Relaxed structures from a DFT study of H at the (21-31) twin boundary in hcp Ru

They can include metastable forms and reference structures, such as a clean host or a free molecule. Learned potentials proposed many of the starting structures, and made any amorphous part.

A periodic cell (HRu168), relaxed in r2SCAN with the first 24 atoms held:
169
Lattice="8.6692 6.1701 0 -6.474 6.1701 0 0 0 24.8674" pbc="T T T"
Ru -2.416 6.273 0.571
Ru 2.632 6.273 0.571
Ru 7.68 6.273 0.571
Ru -1.919 2.56 0.914
Ru 3.129 2.56 0.914
Ru 1.702 8.73 0.914
Ru -0.534 4.715 1.592
Ru 4.514 4.715 1.592
Ru 3.087 10.885 1.592
Ru 0.551 2.303 1.689
Ru -0.875 8.473 1.689
Ru 4.173 8.473 1.689
Ru -2.361 2.955 23.524
Ru 2.687 2.955 23.524
Ru -3.431 5.287 23.465
Ru 1.617 5.287 23.465
Ru 6.665 5.287 23.465
Ru 1.261 9.125 23.524
Ru 0.234 3.251 24.295
Ru -1.192 9.421 24.295
Ru 3.856 9.421 24.295
Ru -5.105 6.892 24.648
Ru -0.057 6.892 24.648
Ru 4.99 6.892 24.648
Ru -3.017 4.411 2.402
Ru 2.031 4.411 2.402
Ru 0.604 10.581 2.401
Ru -4.116 6.792 2.512
Ru 0.931 6.792 2.511
Ru 5.979 6.792 2.511
Ru -0.161 0.361 3.26
Ru -1.587 6.531 3.26
Ru 3.46 6.531 3.26
Ru -1.245 2.757 3.477
Ru 3.802 2.756 3.477
Ru 2.376 8.927 3.476
Ru 1.274 2.463 4.16
Ru -0.152 8.633 4.16
Ru 4.896 8.633 4.16
Ru -4.864 4.867 4.257
Ru 0.184 4.867 4.257
Ru 5.231 4.867 4.256
Ru -2.341 4.578 4.993
Ru 2.707 4.578 4.993
Ru 1.28 10.748 4.993
Ru -3.407 6.974 5.137
Ru 1.64 6.974 5.136
Ru 6.688 6.973 5.135
Ru 0.54 0.513 5.856
Ru -0.885 6.684 5.856
Ru 4.162 6.683 5.856
Ru -0.535 2.935 6.02
Ru -1.961 9.104 6.021
Ru 3.086 9.104 6.019
Ru 1.994 2.623 6.734
Ru 0.568 8.792 6.733
Ru 5.615 8.793 6.731
Ru -4.136 5.042 6.881
Ru 0.912 5.043 6.879
Ru 5.958 5.041 6.879
Ru -1.61 4.756 7.631
Ru 3.436 4.756 7.63
Ru 2.01 10.926 7.628
Ru -2.666 7.15 7.759
Ru 2.381 7.149 7.758
Ru 7.428 7.152 7.755
Ru -5.198 6.855 8.474
Ru -0.15 6.857 8.476
Ru 4.896 6.855 8.472
Ru 0.188 3.1 8.598
Ru -1.239 9.272 8.598
Ru 3.807 9.273 8.593
Ru -2.315 2.81 9.277
Ru 2.736 2.805 9.281
Ru 1.309 8.977 9.28
Ru -3.448 5.19 9.529
Ru 1.603 5.188 9.53
Ru 6.646 5.186 9.527
Ru -0.539 1.118 10.325
Ru -0.929 4.907 10.256
Ru 4.116 4.903 10.264
Ru 2.691 11.068 10.252
Ru -1.972 7.288 10.358
Ru 3.078 7.288 10.353
Ru -4.481 7.063 11.037
Ru 0.569 7.061 11.03
Ru 5.594 7.062 11.018
Ru 0.936 3.235 11.086
Ru -0.494 9.396 11.086
Ru 4.544 9.403 11.083
Ru 3.388 2.925 11.861
Ru -1.666 2.956 11.856
Ru 1.963 9.091 11.863
Ru 7.295 5.431 12.215
Ru -2.801 5.458 12.221
Ru 2.248 5.459 12.218
H 7.39 7.318 12.275
Ru -5.452 6.041 13.027
Ru 4.607 6.047 13.01
Ru -0.43 6.061 13.009
Ru 0.513 3.609 13.353
Ru -0.915 9.772 13.354
Ru 4.137 9.762 13.355
Ru -2.308 7.626 14.031
Ru 2.738 7.623 14.031
Ru -0.868 1.466 14.068
Ru -1.963 3.877 14.131
Ru 3.085 3.869 14.124
Ru 1.661 10.036 14.127
Ru 1.61 1.755 14.846
Ru 0.174 7.925 14.842
Ru 5.218 7.922 14.849
Ru -3.773 5.544 14.957
Ru 1.272 5.546 14.95
Ru 6.317 5.541 14.956
Ru -1.256 5.81 15.704
Ru 3.789 5.809 15.701
Ru 2.364 11.978 15.705
Ru -0.173 3.415 15.918
Ru -1.599 9.585 15.918
Ru 3.452 9.581 15.921
Ru -2.693 3.708 16.601
Ru 2.354 3.709 16.598
Ru 0.93 9.879 16.598
Ru -3.029 7.475 16.701
Ru 2.018 7.474 16.699
Ru 7.066 7.472 16.704
Ru 0.921 1.595 17.435
Ru -0.506 7.766 17.434
Ru 4.543 7.764 17.437
Ru -4.488 5.368 17.58
Ru 0.56 5.371 17.581
Ru 5.606 5.369 17.579
Ru -1.963 5.66 18.298
Ru 3.084 5.66 18.298
Ru 1.657 11.828 18.299
Ru -0.886 3.239 18.463
Ru 4.161 3.24 18.462
Ru 2.734 9.41 18.462
Ru -3.419 3.551 19.174
Ru 1.629 3.551 19.173
Ru 0.202 9.721 19.173
Ru -3.761 7.304 19.322
Ru 1.286 7.304 19.321
Ru 6.334 7.303 19.325
Ru 0.186 1.418 20.072
Ru -1.241 7.588 20.071
Ru 3.806 7.588 20.072
Ru -5.234 5.196 20.2
Ru -0.186 5.196 20.199
Ru 4.861 5.196 20.2
Ru -2.702 5.491 20.917
Ru 2.346 5.491 20.916
Ru 7.393 5.49 20.917
Ru -1.614 3.074 21.037
Ru 3.433 3.073 21.036
Ru 2.007 9.243 21.036
Ru 0.883 3.371 21.72
Ru -0.544 9.54 21.72
Ru 4.504 9.541 21.72
Ru -4.456 7.161 21.971
Ru 0.592 7.161 21.971
Ru 5.639 7.16 21.971
Ru -0.499 1.276 22.701
Ru -1.925 7.446 22.7
Ru 3.123 7.446 22.701
Ru -0.887 5.06 22.799
Ru 4.16 5.06 22.799
Ru 2.734 11.23 22.799

A periodic cell (HRu168), relaxed in r2SCAN with the first 24 atoms held:
169
Lattice="8.6692 6.1701 0 -6.474 6.1701 0 0 0 24.8674" pbc="T T T"
Ru -2.416 6.273 0.571
Ru 2.632 6.273 0.571
Ru 7.68 6.273 0.571
Ru -1.919 2.56 0.914
Ru 3.129 2.56 0.914
Ru 1.702 8.73 0.914
Ru -0.534 4.715 1.592
Ru 4.514 4.715 1.592
Ru 3.087 10.885 1.592
Ru 0.551 2.303 1.689
Ru -0.875 8.473 1.689
Ru 4.173 8.473 1.689
Ru -2.361 2.955 23.524
Ru 2.687 2.955 23.524
Ru -3.431 5.287 23.465
Ru 1.617 5.287 23.465
Ru 6.665 5.287 23.465
Ru 1.261 9.125 23.524
Ru 0.234 3.251 24.295
Ru -1.192 9.421 24.295
Ru 3.856 9.421 24.295
Ru -5.105 6.892 24.648
Ru -0.057 6.892 24.648
Ru 4.99 6.892 24.648
Ru -3.016 4.411 2.402
Ru 2.031 4.411 2.402
Ru 0.605 10.581 2.402
Ru -4.115 6.792 2.512
Ru 0.932 6.792 2.512
Ru 5.98 6.792 2.512
Ru -0.16 0.361 3.261
Ru -1.586 6.531 3.261
Ru 3.462 6.531 3.261
Ru -1.244 2.757 3.478
Ru 3.804 2.757 3.478
Ru 2.378 8.927 3.478
Ru 1.276 2.463 4.161
Ru -0.15 8.633 4.16
Ru 4.897 8.633 4.161
Ru -4.862 4.867 4.258
Ru 0.185 4.867 4.258
Ru 5.234 4.867 4.258
Ru -2.339 4.577 4.994
Ru 2.709 4.577 4.994
Ru 1.283 10.747 4.995
Ru -3.405 6.974 5.137
Ru 1.643 6.973 5.137
Ru 6.691 6.974 5.138
Ru 0.544 0.513 5.856
Ru -0.883 6.683 5.857
Ru 4.165 6.683 5.857
Ru -0.532 2.933 6.021
Ru -1.959 9.104 6.021
Ru 3.089 9.103 6.021
Ru 1.997 2.621 6.734
Ru 0.571 8.792 6.734
Ru 5.619 8.792 6.734
Ru -4.135 5.042 6.88
Ru 0.915 5.04 6.881
Ru 5.962 5.042 6.881
Ru -1.608 4.756 7.63
Ru 3.44 4.758 7.63
Ru 2.013 10.927 7.629
Ru -2.662 7.15 7.758
Ru 7.434 7.149 7.76
Ru 2.385 7.15 7.759
Ru -5.193 6.854 8.482
Ru -0.146 6.856 8.476
Ru 4.901 6.855 8.476
Ru 0.19 3.101 8.597
Ru -1.234 9.274 8.597
Ru 3.812 9.274 8.599
Ru -2.308 2.806 9.283
Ru 2.741 2.807 9.281
Ru 1.315 8.977 9.28
Ru -3.439 5.186 9.528
Ru 1.605 5.187 9.53
Ru 6.653 5.187 9.531
Ru -0.926 4.903 10.256
Ru 4.12 4.903 10.263
Ru -1.961 7.292 10.349
Ru 2.694 11.075 10.269
Ru -0.541 1.117 10.362
Ru 3.082 7.288 10.356
Ru -4.474 7.063 11.008
Ru 0.575 7.062 11.029
Ru 5.62 7.064 11.027
Ru 0.933 3.229 11.087
Ru -0.489 9.396 11.087
Ru 4.555 9.399 11.088
Ru -1.661 2.923 11.861
Ru 3.395 2.939 11.855
Ru 1.963 9.093 11.859
Ru -2.781 5.449 12.195
Ru 2.25 5.459 12.214
Ru 7.27 5.45 12.212
Ru -5.532 6.026 12.988
Ru -0.412 6.062 13.009
Ru 4.613 6.063 13.007
Ru 0.505 3.606 13.348
H -3.684 6.684 13.329
Ru -0.925 9.779 13.354
Ru 4.123 9.752 13.352
Ru -0.897 1.456 14.027
Ru 2.735 7.625 14.032
Ru -1.966 3.863 14.125
Ru 3.076 3.878 14.123
Ru -2.284 7.655 14.051
Ru 1.65 10.035 14.122
Ru 1.582 1.762 14.848
Ru 0.185 7.924 14.844
Ru 5.218 7.924 14.845
Ru 6.313 5.545 14.949
Ru -3.784 5.53 14.966
Ru 1.267 5.546 14.955
Ru -1.262 5.806 15.706
Ru 3.785 5.809 15.702
Ru 2.352 11.98 15.694
Ru -0.173 3.409 15.916
Ru -1.604 9.584 15.916
Ru 3.444 9.586 15.919
Ru -2.696 3.71 16.597
Ru 2.349 3.707 16.597
Ru 0.923 9.879 16.598
Ru -3.033 7.476 16.703
Ru 2.014 7.474 16.701
Ru 7.061 7.473 16.7
Ru 0.917 1.594 17.435
Ru -0.509 7.764 17.433
Ru 4.538 7.765 17.434
Ru -4.494 5.37 17.572
Ru 0.556 5.367 17.578
Ru 5.604 5.37 17.58
Ru -1.968 5.659 18.297
Ru 3.081 5.66 18.297
Ru 1.654 11.829 18.297
Ru -0.89 3.239 18.46
Ru 4.159 3.24 18.461
Ru 2.731 9.41 18.461
Ru -3.422 3.552 19.171
Ru 1.627 3.55 19.172
Ru 0.2 9.721 19.172
Ru -3.765 7.303 19.322
Ru 1.283 7.303 19.321
Ru 6.331 7.303 19.32
Ru 0.183 1.418 20.071
Ru -1.243 7.588 20.071
Ru 3.804 7.588 20.071
Ru -5.236 5.196 20.199
Ru -0.189 5.196 20.198
Ru 4.859 5.196 20.199
Ru -2.704 5.49 20.916
Ru 2.344 5.49 20.916
Ru 7.391 5.491 20.915
Ru -1.617 3.074 21.035
Ru 3.431 3.074 21.035
Ru 2.005 9.244 21.035
Ru 0.881 3.37 21.72
Ru -0.545 9.54 21.72
Ru 4.503 9.54 21.719
Ru -4.457 7.16 21.971
Ru 0.591 7.16 21.971
Ru 5.638 7.161 21.971
Ru -0.5 1.276 22.701
Ru -1.926 7.446 22.7
Ru 3.122 7.446 22.7
Ru -0.888 5.06 22.799
Ru 4.16 5.06 22.799
Ru 2.733 11.23 22.799

A periodic cell (HRu168), relaxed in r2SCAN with the first 24 atoms held:
169
Lattice="8.6692 6.1701 0 -6.474 6.1701 0 0 0 24.8674" pbc="T T T"
Ru -2.416 6.273 0.571
Ru 2.632 6.273 0.571
Ru 7.68 6.273 0.571
Ru -1.919 2.56 0.914
Ru 3.129 2.56 0.914
Ru 1.702 8.73 0.914
Ru -0.534 4.715 1.592
Ru 4.514 4.715 1.592
Ru 3.087 10.885 1.592
Ru 0.551 2.303 1.689
Ru -0.875 8.473 1.689
Ru 4.173 8.473 1.689
Ru -2.361 2.955 23.524
Ru 2.687 2.955 23.524
Ru -3.431 5.287 23.465
Ru 1.617 5.287 23.465
Ru 6.665 5.287 23.465
Ru 1.261 9.125 23.524
Ru 0.234 3.251 24.295
Ru -1.192 9.421 24.295
Ru 3.856 9.421 24.295
Ru -5.105 6.892 24.648
Ru -0.057 6.892 24.648
Ru 4.99 6.892 24.648
Ru -3.016 4.411 2.402
Ru 2.032 4.411 2.402
Ru 0.605 10.581 2.402
Ru -4.115 6.793 2.512
Ru 0.933 6.793 2.512
Ru 5.981 6.793 2.511
Ru -0.159 0.361 3.261
Ru -1.585 6.531 3.261
Ru 3.463 6.531 3.261
Ru -1.243 2.757 3.478
Ru 3.805 2.757 3.478
Ru 2.378 8.927 3.477
Ru 1.278 2.464 4.16
Ru -0.149 8.633 4.16
Ru 4.899 8.634 4.16
Ru -4.861 4.868 4.258
Ru 0.186 4.867 4.258
Ru 5.235 4.867 4.258
Ru -2.338 4.579 4.994
Ru 2.71 4.578 4.994
Ru 1.284 10.748 4.995
Ru -3.404 6.975 5.137
Ru 1.644 6.974 5.138
Ru 6.692 6.974 5.138
Ru 0.545 0.514 5.857
Ru -0.881 6.684 5.857
Ru 4.167 6.684 5.857
Ru -0.531 2.935 6.02
Ru -1.956 9.105 6.021
Ru 3.091 9.105 6.021
Ru 1.999 2.623 6.734
Ru 0.574 8.793 6.734
Ru 5.621 8.793 6.733
Ru -4.132 5.043 6.881
Ru 0.917 5.042 6.881
Ru 5.964 5.042 6.881
Ru -1.607 4.757 7.631
Ru 3.443 4.758 7.63
Ru 2.015 10.928 7.63
Ru -2.66 7.15 7.758
Ru 2.388 7.151 7.76
Ru 7.436 7.152 7.759
Ru -5.192 6.858 8.478
Ru -0.143 6.856 8.477
Ru 4.904 6.857 8.477
Ru 0.194 3.104 8.6
Ru -1.231 9.273 8.597
Ru 3.815 9.275 8.598
Ru -2.307 2.811 9.28
Ru 2.749 2.809 9.278
Ru 1.318 8.977 9.281
Ru -3.44 5.191 9.533
Ru 1.609 5.184 9.528
Ru 6.657 5.188 9.53
Ru -0.927 4.903 10.258
Ru 4.123 4.906 10.26
Ru 2.697 11.077 10.27
Ru -0.539 1.123 10.351
Ru -1.962 7.286 10.354
Ru 3.087 7.289 10.358
Ru -4.474 7.068 11.025
Ru 0.58 7.063 11.027
Ru 5.627 7.063 11.029
Ru 0.946 3.235 11.084
Ru -0.487 9.398 11.086
Ru 4.556 9.4 11.087
Ru -1.662 2.934 11.855
Ru 3.409 2.927 11.851
Ru 1.965 9.092 11.86
Ru 7.287 5.444 12.209
Ru -2.805 5.464 12.215
Ru 2.249 5.453 12.217
Ru -5.481 5.997 13.012
Ru -0.438 6.078 12.997
Ru 4.614 6.064 13.005
H 0.792 1.703 13.13
Ru 0.483 3.643 13.355
Ru 4.14 9.739 13.355
Ru -0.926 9.776 13.353
Ru -0.92 1.457 14.028
Ru -2.314 7.63 14.032
Ru 2.729 7.621 14.032
Ru -1.979 3.873 14.126
Ru 3.076 3.87 14.12
Ru 1.654 10.032 14.121
Ru 0.164 7.928 14.843
Ru 1.61 1.752 14.86
Ru 6.312 5.543 14.948
Ru 5.214 7.919 14.85
Ru -3.78 5.536 14.958
Ru 1.266 5.553 14.953
Ru -1.264 5.809 15.703
Ru 3.783 5.807 15.7
Ru 2.355 11.978 15.692
Ru -0.181 3.413 15.916
Ru -1.608 9.582 15.916
Ru 3.442 9.584 15.92
Ru -2.7 3.708 16.601
Ru 2.345 3.704 16.595
Ru 0.921 9.879 16.596
Ru -3.036 7.471 16.701
Ru 2.012 7.474 16.698
Ru 7.06 7.472 16.702
Ru 0.914 1.594 17.438
Ru -0.512 7.764 17.434
Ru 4.536 7.764 17.435
Ru -4.497 5.367 17.578
Ru 0.554 5.367 17.576
Ru 5.601 5.368 17.577
Ru -1.97 5.658 18.297
Ru 3.078 5.66 18.297
Ru 1.651 11.828 18.297
Ru -0.892 3.238 18.463
Ru 4.155 3.24 18.459
Ru 2.729 9.41 18.461
Ru -3.423 3.55 19.173
Ru 1.624 3.55 19.172
Ru 0.198 9.72 19.171
Ru -3.766 7.303 19.322
Ru 1.282 7.303 19.32
Ru 6.33 7.303 19.321
Ru 0.182 1.417 20.071
Ru -1.244 7.588 20.071
Ru 3.803 7.587 20.071
Ru -5.238 5.196 20.199
Ru -0.19 5.195 20.198
Ru 4.858 5.195 20.198
Ru -2.705 5.49 20.916
Ru 2.343 5.49 20.916
Ru 7.39 5.49 20.916
Ru -1.618 3.073 21.036
Ru 3.43 3.073 21.035
Ru 2.003 9.243 21.035
Ru 0.881 3.37 21.72
Ru -0.546 9.54 21.72
Ru 4.502 9.54 21.72
Ru -4.458 7.16 21.971
Ru 0.59 7.161 21.971
Ru 5.638 7.16 21.972
Ru -0.5 1.276 22.701
Ru -1.927 7.446 22.7
Ru 3.121 7.446 22.7
Ru -0.888 5.06 22.798
Ru 4.159 5.06 22.799
Ru 2.733 11.23 22.799

A periodic cell (HRu168), relaxed in r2SCAN with the first 24 atoms held:
169
Lattice="8.6692 6.1701 0 -6.474 6.1701 0 0 0 24.8674" pbc="T T T"
Ru -2.416 6.273 0.571
Ru 2.632 6.273 0.571
Ru 7.68 6.273 0.571
Ru -1.919 2.56 0.914
Ru 3.129 2.56 0.914
Ru 1.702 8.73 0.914
Ru -0.534 4.715 1.592
Ru 4.514 4.715 1.592
Ru 3.087 10.885 1.592
Ru 0.551 2.303 1.689
Ru -0.875 8.473 1.689
Ru 4.173 8.473 1.689
Ru -2.361 2.955 23.524
Ru 2.687 2.955 23.524
Ru -3.431 5.287 23.465
Ru 1.617 5.287 23.465
Ru 6.665 5.287 23.465
Ru 1.261 9.125 23.524
Ru 0.234 3.251 24.295
Ru -1.192 9.421 24.295
Ru 3.856 9.421 24.295
Ru -5.105 6.892 24.648
Ru -0.057 6.892 24.648
Ru 4.99 6.892 24.648
Ru -3.016 4.411 2.403
Ru 2.032 4.411 2.402
Ru 0.606 10.581 2.403
Ru -4.114 6.793 2.512
Ru 0.933 6.793 2.512
Ru 5.981 6.793 2.513
Ru -0.159 0.361 3.261
Ru -1.585 6.531 3.262
Ru 3.463 6.531 3.261
Ru -1.242 2.757 3.478
Ru 3.805 2.757 3.478
Ru 2.379 8.927 3.478
Ru 1.278 2.464 4.161
Ru -0.148 8.633 4.16
Ru 4.899 8.634 4.161
Ru -4.86 4.867 4.259
Ru 0.187 4.867 4.259
Ru 5.235 4.867 4.258
Ru -2.337 4.578 4.995
Ru 2.711 4.578 4.994
Ru 1.285 10.748 4.996
Ru -3.403 6.975 5.138
Ru 1.645 6.974 5.138
Ru 6.693 6.974 5.138
Ru 0.546 0.514 5.857
Ru -0.88 6.684 5.858
Ru 4.168 6.684 5.858
Ru -0.53 2.935 6.022
Ru -1.956 9.105 6.021
Ru 3.092 9.104 6.022
Ru 2 2.623 6.735
Ru 0.574 8.793 6.734
Ru 5.622 8.793 6.734
Ru -4.132 5.043 6.882
Ru 0.918 5.042 6.882
Ru 5.965 5.042 6.882
Ru -1.606 4.757 7.631
Ru 3.444 4.759 7.629
Ru 2.016 10.928 7.629
Ru -2.659 7.151 7.76
Ru 2.389 7.151 7.76
Ru 7.439 7.151 7.761
Ru -5.19 6.855 8.482
Ru -0.142 6.857 8.479
Ru 4.905 6.857 8.477
Ru 0.195 3.102 8.601
Ru -1.231 9.274 8.598
Ru 3.816 9.276 8.599
Ru -2.305 2.809 9.283
Ru 2.747 2.808 9.284
Ru 1.319 8.978 9.282
Ru -3.435 5.188 9.532
Ru 1.61 5.188 9.53
Ru 6.658 5.188 9.531
Ru -0.924 4.903 10.26
Ru 4.125 4.906 10.259
Ru 2.7 11.08 10.272
Ru -0.538 1.12 10.359
Ru -1.957 7.288 10.356
Ru 3.087 7.289 10.356
Ru -4.465 7.075 11.016
Ru 0.582 7.065 11.03
Ru 5.626 7.063 11.029
Ru 0.937 3.24 11.089
Ru -0.485 9.398 11.085
Ru 4.558 9.398 11.088
Ru -1.66 2.928 11.86
Ru 3.411 2.936 11.851
Ru 1.969 9.095 11.858
Ru -2.802 5.449 12.207
Ru 7.279 5.445 12.215
Ru 2.252 5.46 12.214
H 1.67 1.439 12.97
Ru -5.504 5.985 13.012
Ru -0.44 6.071 13.001
Ru 4.614 6.063 13.005
Ru 0.486 3.631 13.35
Ru 4.131 9.746 13.357
Ru -0.927 9.775 13.354
Ru -0.913 1.457 14.026
Ru -2.304 7.631 14.039
Ru 2.729 7.618 14.031
Ru -1.979 3.868 14.125
Ru 3.075 3.875 14.12
Ru 1.645 10.025 14.123
Ru 1.592 1.758 14.831
Ru 0.163 7.924 14.843
Ru 5.214 7.92 14.847
Ru 6.311 5.541 14.949
Ru -3.78 5.533 14.961
Ru 1.262 5.549 14.953
Ru -1.265 5.805 15.702
Ru 3.781 5.806 15.7
Ru 2.356 11.98 15.686
Ru -0.183 3.41 15.914
Ru -1.609 9.582 15.916
Ru 3.439 9.583 15.92
Ru -2.702 3.706 16.6
Ru 2.343 3.702 16.591
Ru 0.918 9.877 16.6
Ru -3.039 7.47 16.696
Ru 2.01 7.473 16.7
Ru 7.06 7.47 16.7
Ru 0.91 1.591 17.438
Ru -0.515 7.763 17.433
Ru 4.535 7.763 17.434
Ru -4.499 5.367 17.576
Ru 0.553 5.366 17.575
Ru 5.6 5.367 17.578
Ru -1.972 5.658 18.296
Ru 3.077 5.659 18.297
Ru 1.649 11.826 18.297
Ru -0.894 3.239 18.461
Ru 4.153 3.239 18.458
Ru 2.727 9.408 18.461
Ru -3.425 3.55 19.172
Ru 1.623 3.549 19.17
Ru 0.196 9.719 19.172
Ru -3.767 7.303 19.321
Ru 1.28 7.301 19.32
Ru 6.329 7.303 19.32
Ru 0.182 1.417 20.068
Ru -1.246 7.587 20.07
Ru 3.802 7.586 20.07
Ru -5.238 5.195 20.198
Ru -0.191 5.195 20.197
Ru 4.857 5.194 20.198
Ru -2.706 5.49 20.915
Ru 2.342 5.489 20.915
Ru 7.389 5.49 20.915
Ru -1.619 3.072 21.035
Ru 3.429 3.073 21.034
Ru 2.003 9.242 21.035
Ru 0.88 3.369 21.719
Ru -0.546 9.54 21.72
Ru 4.501 9.539 21.72
Ru -4.459 7.16 21.97
Ru 0.589 7.16 21.971
Ru 5.637 7.16 21.971
Ru -0.501 1.275 22.701
Ru -1.927 7.446 22.7
Ru 3.121 7.445 22.7
Ru -0.888 5.059 22.798
Ru 4.159 5.059 22.799
Ru 2.733 11.229 22.798

A periodic cell (HRu168), relaxed in r2SCAN with the first 24 atoms held:
169
Lattice="8.6692 6.1701 0 -6.474 6.1701 0 0 0 24.8674" pbc="T T T"
Ru -2.416 6.273 0.571
Ru 2.632 6.273 0.571
Ru 7.68 6.273 0.571
Ru -1.919 2.56 0.914
Ru 3.129 2.56 0.914
Ru 1.702 8.73 0.914
Ru -0.534 4.715 1.592
Ru 4.514 4.715 1.592
Ru 3.087 10.885 1.592
Ru 0.551 2.303 1.689
Ru -0.875 8.473 1.689
Ru 4.173 8.473 1.689
Ru -2.361 2.955 23.524
Ru 2.687 2.955 23.524
Ru -3.431 5.287 23.465
Ru 1.617 5.287 23.465
Ru 6.665 5.287 23.465
Ru 1.261 9.125 23.524
Ru 0.234 3.251 24.295
Ru -1.192 9.421 24.295
Ru 3.856 9.421 24.295
Ru -5.105 6.892 24.648
Ru -0.057 6.892 24.648
Ru 4.99 6.892 24.648
Ru -3.016 4.41 2.402
Ru 2.032 4.41 2.401
Ru 0.606 10.58 2.402
Ru -4.114 6.792 2.511
Ru 0.934 6.792 2.511
Ru 5.981 6.792 2.511
Ru -0.158 0.359 3.261
Ru -1.584 6.529 3.26
Ru 3.463 6.529 3.26
Ru -1.242 2.755 3.477
Ru 3.806 2.755 3.477
Ru 2.38 8.925 3.477
Ru 1.278 2.46 4.16
Ru -0.148 8.631 4.16
Ru 4.9 8.631 4.16
Ru -4.86 4.865 4.257
Ru 0.188 4.865 4.256
Ru 5.236 4.865 4.257
Ru -2.336 4.575 4.993
Ru 2.712 4.575 4.991
Ru 1.286 10.745 4.993
Ru -3.402 6.971 5.136
Ru 1.646 6.971 5.136
Ru 6.693 6.971 5.136
Ru 0.547 0.51 5.856
Ru -0.879 6.68 5.856
Ru 4.169 6.68 5.856
Ru -0.529 2.931 6.02
Ru -1.955 9.101 6.02
Ru 3.093 9.101 6.021
Ru 2.001 2.618 6.732
Ru 0.577 8.788 6.732
Ru 5.624 8.789 6.732
Ru -4.128 5.038 6.88
Ru 0.918 5.037 6.875
Ru 5.967 5.038 6.879
Ru -1.602 4.753 7.629
Ru 3.445 4.752 7.627
Ru 2.019 10.923 7.63
Ru -2.658 7.145 7.757
Ru 2.391 7.146 7.758
Ru 7.438 7.146 7.758
Ru -5.189 6.85 8.476
Ru -0.141 6.85 8.471
Ru 4.906 6.852 8.474
Ru 0.198 3.098 8.598
Ru -1.228 9.267 8.594
Ru 3.819 9.27 8.597
Ru -2.3 2.804 9.279
Ru 2.747 2.802 9.28
Ru 1.321 8.971 9.282
Ru -3.436 5.181 9.531
Ru 1.611 5.183 9.521
Ru 6.66 5.181 9.527
Ru 4.128 4.897 10.247
Ru -0.922 4.897 10.261
Ru -1.955 7.281 10.35
Ru 2.701 11.067 10.26
Ru -0.53 1.113 10.354
Ru 3.091 7.286 10.357
Ru -4.465 7.057 11.027
Ru 0.583 7.055 11.024
Ru 5.637 7.062 11.017
Ru 0.945 3.22 11.088
Ru -0.488 9.394 11.086
Ru 4.563 9.392 11.092
Ru -1.652 2.924 11.855
Ru 3.404 2.909 11.854
Ru 1.963 9.099 11.86
Ru 2.258 5.418 12.154
Ru -2.788 5.458 12.211
Ru 7.297 5.458 12.213
Ru -5.485 6.076 13.002
Ru -0.438 6.074 12.997
Ru 4.657 6.073 12.991
Ru 0.484 3.605 13.347
Ru 4.117 9.794 13.348
Ru -0.921 9.772 13.351
H 2.886 5.823 13.891
Ru -0.892 1.461 14.031
Ru -2.317 7.625 14.031
Ru 2.733 7.686 14.046
Ru 3.07 3.839 14.122
Ru -1.979 3.872 14.121
Ru 1.644 10.057 14.123
Ru 1.587 1.763 14.841
Ru 0.161 7.935 14.85
Ru 5.222 7.939 14.845
Ru 1.231 5.545 14.97
Ru -3.788 5.554 14.951
Ru 6.313 5.554 14.956
Ru -1.276 5.814 15.703
Ru 3.788 5.812 15.721
Ru 2.352 11.985 15.705
Ru -0.183 3.422 15.917
Ru -1.607 9.584 15.921
Ru 3.439 9.588 15.914
Ru -2.704 3.713 16.598
Ru 2.345 3.71 16.606
Ru 0.918 9.883 16.599
Ru -3.039 7.479 16.701
Ru 2.006 7.483 16.71
Ru 7.057 7.478 16.701
Ru 0.911 1.6 17.433
Ru -0.516 7.771 17.438
Ru 4.534 7.768 17.433
Ru -4.496 5.375 17.58
Ru 0.55 5.374 17.576
Ru 5.599 5.372 17.579
Ru -1.971 5.664 18.297
Ru 3.076 5.662 18.299
Ru 1.651 11.833 18.298
Ru -0.895 3.244 18.462
Ru 4.154 3.243 18.464
Ru 2.729 9.414 18.461
Ru -3.425 3.556 19.174
Ru 1.622 3.555 19.173
Ru 0.196 9.725 19.173
Ru -3.768 7.306 19.321
Ru 1.28 7.306 19.323
Ru 6.327 7.307 19.321
Ru 0.18 1.421 20.072
Ru -1.246 7.59 20.073
Ru 3.802 7.591 20.072
Ru -5.239 5.199 20.2
Ru -0.192 5.198 20.201
Ru 4.856 5.199 20.2
Ru -2.707 5.492 20.917
Ru 2.341 5.493 20.918
Ru 7.389 5.493 20.916
Ru -1.619 3.076 21.035
Ru 3.429 3.076 21.036
Ru 2.003 9.246 21.035
Ru 0.879 3.372 21.721
Ru -0.546 9.542 21.721
Ru 4.501 9.542 21.72
Ru -4.459 7.162 21.971
Ru 0.588 7.162 21.972
Ru 5.637 7.162 21.971
Ru -0.501 1.277 22.7
Ru -1.927 7.447 22.701
Ru 3.121 7.447 22.7
Ru -0.889 5.061 22.8
Ru 4.159 5.061 22.799
Ru 2.733 11.231 22.799
